Relaxed crystal structures

Fe9Si (R-3m), relaxed in r2SCAN:
{"group": "R-3m", "cell": {"a": 4.018, "c": 24.698}, "sites": [["Si", "3a", 0, 0, 0], ["Fe", "6c", 0, 0, 0.1], ["Fe", "6c", 0, 0, 0.2004], ["Fe", "6c", 0, 0, 0.2993], ["Fe", "6c", 0, 0, 0.398], ["Fe", "3b", 0, 0, 0.5]]}

Fe9Si (P4/mmm), relaxed in r2SCAN:
{"group": "P4/mmm", "cell": {"a": 2.925, "c": 13.571}, "sites": [["Si", "1a", 0, 0, 0], ["Fe", "2h", 0.5, 0.5, 0.0925], ["Fe", "2g", 0, 0, 0.1921], ["Fe", "2h", 0.5, 0.5, 0.2961], ["Fe", "2g", 0, 0, 0.3972], ["Fe", "1d", 0.5, 0.5, 0.5]]}

Fe8Si (R-3), relaxed in r2SCAN:
{"group": "R-3", "cell": {"a": 6.967, "c": 7.431}, "sites": [["Si", "3a", 0, 0, 0], ["Fe", "6c", 0, 0, 0.3327], ["Fe", "18f", 0.3359, 0.0013, 0.1137]]}

Fe5Si (P63/mmc), relaxed in r2SCAN:
{"group": "P6_3/mmc", "cell": {"a": 4.673, "c": 7.572}, "sites": [["Si", "2a", 0, 0, 0], ["Fe", "4f", "1/3", "2/3", 0.0627], ["Fe", "6h", 0.8294, 0.6588, 0.25]]}

Fe9Si (I41/a), relaxed in r2SCAN:
{"group": "I4_1/a", "origin": 1, "cell": {"a": 9.011, "c": 5.696}, "sites": [["Si", "4a", 0, 0, 0], ["Fe", "4b", 0, 0, 0.5], ["Fe", "16f", 0.2977, 0.9003, 0.0002], ["Fe", "16f", 0.2994, 0.9003, 0.4991]]}
